Crystal record: NaAg3HfS4 (Imm2)

NaAg3HfS4 was built from NaAg3HfS4 (P-43m; itself a constructed crystal) by rearranging the Na and Ag atoms into a pattern of space group Imm2.

How was it computed?
HSE06: hybrid DFT (VASP), gave the structure
r2SCAN: meta-GGA DFT (VASP), relaxed for itself
PET-MAD-S 1.6: machine-learned potential, relaxed for itself

Computing times, on virtual CPUs of a shared Intel Xeon server
Method | k-points | One run
HSE06 (VASP) | 2×2×2 | 9.6 min on 16 CPUs
r2SCAN (VASP) | 3×3×3 | 3.2 min on 6 CPUs
MS0 (VASP) | 3×3×3 | 7.3 min on 2 CPUs
TPSSh (VASP) | 2×2×2 | 3.3 min on 16 CPUs
PET-MAD-S 1.6 | n/a | under 1 s on 1 CPU
One run is the wall time to compute the 18-atom cell from scratch, at fixed geometry with those k-points, plus any analysis of its bands, orbitals and charges, which differs between methods. Semilocal runs correct the energies, forces and stresses of HSE06 (VASP) for a coarse k-mesh, and a single run's time leaves them out.

An atom moved by 2.6 Å as the cell relaxed, so its bonds may not be those that it was built with. The formation energy's elemental references include the S8 molecule. The HSE06 k-mesh is coarse, which can put its gap about 0.05 eV off.

Where are the atoms?
The crystal is orthorhombic, Imm2 (No. 44), with a = 8.566 Å, b = 8.742 Å, c = 13.057 Å. Its sites are Na 2a (0, 0, 0.9787), 2b (1/2, 0, 0.4879); Ag 2a (0, 0, 0.6671), 2b (0, 1/2, 0.4917), 8e (0.235, 0.235, 0.2413); S 4d (0, 0.279, 0.8385), 4d (0, 0.276, 0.3595), 4c (0.269, 0, 0.1237), 4c (0.280, 0, 0.6407); Hf 2b (1/2, 0, 0.2288), 2b (0, 1/2, 0.2562).

What does the calculation predict?
Property | HSE06 | r2SCAN | PET-MAD-S 1.6
Band gap (eV) | 2.35 | 1.68 | n/a
Formation energy (eV/atom) | −0.844 | −0.850 | −0.844
Volume per atom (Å³) | 27.16 | 26.42 | 26.62
Harmonic-mean electron mass (m_e) | n/a | 0.388 | n/a

In HSE06 the gap is direct in this ordered cell; the valence edge is mainly S p and Ag d; the conduction edge is mainly Ag s and S s.

What is known of its stability?
At 0 K, PET-MAD-S 1.6 finds a vibration that is very soft or unstable. In HSE06 another ordering, of space group P-43m, lies 43 meV/atom lower.